Relaxed structures: Fm-3m MgO(100) on P63/mmc InSe(0001)

5 cells of MgO(100) on 3 of InSe(0001), with [001] along [11-20]; the film is strained by +0.0% and −3.8% in the plane and +1.4% along its normal. The learned potential PET-MAD placed the film on the substrate, for up to three pairs of terminations. DFT then relaxed up to 6 Å on each side of the interface, with the rest of the substrate held and the rest of the film rigid, and the same atoms of each slab alone.

The interface (18 In, 45 Mg, 45 O and 18 Se atoms), relaxed in r2SCAN+rVV10:
126
Lattice="4.0256 0 0 -2.0128 10.4589 0 0 0 56" pbc="T T F"
Se 0.006 2.33 6.836
Se 2.019 5.816 6.836
Se 0.006 9.303 6.836
In 2.019 1.17 8.105
In 0.006 4.656 8.105
In 2.019 8.142 8.105
In 2.013 1.162 10.903
In 0 4.648 10.903
In 2.013 8.135 10.903
Se 0 2.324 12.171
Se 2.013 5.811 12.171
Se 0 9.297 12.171
Se 2.013 1.162 15.3
Se 0 4.648 15.3
Se 2.013 8.135 15.3
In 0 2.324 16.567
In 2.013 5.811 16.567
In 0 9.297 16.567
In 0 2.324 19.358
In 2.013 5.811 19.358
In 0 9.297 19.358
Se 2.013 1.162 20.626
Se 0 4.648 20.626
Se 2.013 8.135 20.626
Se 0 2.324 23.755
Se 2.013 5.811 23.755
Se 0 9.297 23.755
In 2.012 1.159 25.011
In 0 4.652 25.015
In 2.013 8.137 25.016
In 2.011 1.158 27.791
In 0.001 4.659 27.8
In 2.016 8.13 27.796
Se -0.004 2.325 29.054
Se 2.016 5.817 29.076
Se 0.003 9.286 29.063
O 2.123 0.198 32.223
O 2.123 4.354 32.222
O 0.108 6.454 32.204
Mg 2.121 6.455 32.221
Mg 0.109 8.555 32.221
O 2.121 8.555 32.201
Mg 0.11 0.188 32.263
O 0.112 2.275 32.264
Mg 2.124 2.276 32.278
Mg 0.11 4.362 32.265
Mg 0.109 6.463 34.349
Mg 2.122 8.547 34.349
O 0.11 0.179 34.373
Mg 2.123 0.181 34.365
Mg 0.11 2.275 34.376
O 2.123 2.276 34.385
O 0.11 4.372 34.373
Mg 2.123 4.37 34.365
O 2.122 6.459 34.357
O 0.109 8.55 34.356
Mg 0.11 0.18 36.492
O 2.123 0.181 36.495
O 0.11 2.275 36.498
Mg 2.123 2.275 36.495
Mg 0.11 4.371 36.492
O 2.123 4.37 36.495
O 0.11 6.461 36.49
Mg 2.123 6.461 36.487
Mg 0.11 8.549 36.487
O 2.123 8.549 36.49
O 0.11 0.184 38.619
Mg 2.123 0.184 38.619
Mg 0.11 2.275 38.619
O 2.123 2.275 38.619
O 0.11 4.367 38.619
Mg 2.123 4.367 38.619
Mg 0.11 6.459 38.619
O 2.123 6.459 38.619
O 0.11 8.551 38.619
Mg 2.123 8.551 38.619
Mg 0.11 0.184 40.74
O 2.123 0.184 40.74
O 0.11 2.275 40.74
Mg 2.123 2.275 40.74
Mg 0.11 4.367 40.74
O 2.123 4.367 40.74
O 0.11 6.459 40.74
Mg 2.123 6.459 40.74
Mg 0.11 8.551 40.74
O 2.123 8.551 40.74
O 0.11 0.184 42.86
Mg 2.123 0.184 42.86
Mg 0.11 2.275 42.86
O 2.123 2.275 42.86
O 0.11 4.367 42.86
Mg 2.123 4.367 42.86
Mg 0.11 6.459 42.86
O 2.123 6.459 42.86
O 0.11 8.551 42.86
Mg 2.123 8.551 42.86
Mg 0.109 0.182 44.985
O 2.122 0.182 44.965
O 0.109 2.274 44.965
Mg 2.122 2.274 44.985
Mg 0.109 4.366 44.985
O 2.122 4.366 44.965
O 0.109 6.458 44.965
Mg 2.122 6.458 44.985
Mg 0.109 8.549 44.985
O 2.122 8.55 44.965
O 0.108 0.181 47.082
Mg 2.121 0.182 47.101
Mg 0.109 2.274 47.101
O 2.121 2.273 47.082
O 0.108 4.365 47.082
Mg 2.121 4.365 47.101
Mg 0.108 6.457 47.101
O 2.121 6.457 47.082
O 0.108 8.548 47.082
Mg 2.121 8.549 47.101
Mg 0.109 0.18 49.213
O 2.122 0.18 49.226
O 0.109 2.272 49.226
Mg 2.122 2.272 49.213
Mg 0.109 4.364 49.213
O 2.122 4.364 49.226
O 0.109 6.456 49.226
Mg 2.122 6.456 49.213
Mg 0.109 8.547 49.213
O 2.122 8.547 49.226

The strained slab of Fm-3m MgO(100) alone (45 Mg and 45 O atoms), relaxed in r2SCAN+rVV10:
90
Lattice="4.0256 0 0 -2.0128 10.4589 0 0 0 30.24" pbc="T T F"
Mg 0.112 0.185 6.635
O 2.125 0.185 6.596
O 0.112 2.277 6.596
Mg 2.125 2.277 6.635
Mg 0.112 4.369 6.635
O 2.125 4.369 6.596
O 0.112 6.46 6.596
Mg 2.125 6.46 6.635
Mg 0.112 8.552 6.635
O 2.125 8.552 6.596
O 0.112 0.185 8.749
Mg 2.125 0.185 8.742
Mg 0.112 2.277 8.742
O 2.125 2.277 8.749
O 0.112 4.369 8.749
Mg 2.125 4.369 8.742
Mg 0.112 6.461 8.742
O 2.125 6.461 8.749
O 0.112 8.552 8.749
Mg 2.125 8.552 8.742
Mg 0.112 0.185 10.873
O 2.125 0.185 10.873
O 0.112 2.277 10.873
Mg 2.125 2.277 10.873
Mg 0.112 4.369 10.873
O 2.125 4.369 10.873
O 0.112 6.461 10.873
Mg 2.125 6.461 10.873
Mg 0.112 8.553 10.873
O 2.125 8.553 10.873
O 0.112 0.186 12.999
Mg 2.125 0.186 12.999
Mg 0.112 2.277 12.999
O 2.125 2.277 12.999
O 0.112 4.369 12.999
Mg 2.125 4.369 12.999
Mg 0.112 6.461 12.999
O 2.125 6.461 12.999
O 0.112 8.553 12.999
Mg 2.125 8.553 12.999
Mg 0.112 0.186 15.12
O 2.125 0.186 15.12
O 0.112 2.277 15.12
Mg 2.125 2.277 15.12
Mg 0.112 4.369 15.12
O 2.125 4.369 15.12
O 0.112 6.461 15.12
Mg 2.125 6.461 15.12
Mg 0.112 8.553 15.12
O 2.125 8.553 15.12
O 0.112 0.186 17.241
Mg 2.125 0.186 17.241
Mg 0.112 2.277 17.241
O 2.125 2.277 17.241
O 0.112 4.369 17.241
Mg 2.125 4.369 17.241
Mg 0.112 6.461 17.241
O 2.125 6.461 17.241
O 0.112 8.553 17.241
Mg 2.125 8.553 17.241
O 2.124 0.184 19.346
O 0.111 2.276 19.346
O 2.124 4.368 19.346
O 0.111 6.46 19.346
O 2.124 8.552 19.346
Mg 0.112 0.184 19.365
Mg 2.125 2.276 19.365
Mg 0.112 4.368 19.365
Mg 2.125 6.46 19.365
Mg 0.112 8.551 19.365
O 0.111 0.183 21.462
Mg 2.124 0.184 21.482
Mg 0.111 2.276 21.482
O 2.123 2.275 21.462
O 0.11 4.367 21.462
Mg 2.124 4.367 21.482
Mg 0.111 6.459 21.482
O 2.123 6.458 21.462
O 0.111 8.55 21.462
Mg 2.124 8.551 21.482
Mg 0.111 0.182 23.594
O 2.124 0.182 23.606
O 0.111 2.274 23.606
Mg 2.124 2.274 23.594
Mg 0.111 4.366 23.594
O 2.124 4.366 23.606
O 0.111 6.458 23.606
Mg 2.124 6.458 23.594
Mg 0.111 8.549 23.594
O 2.124 8.55 23.606
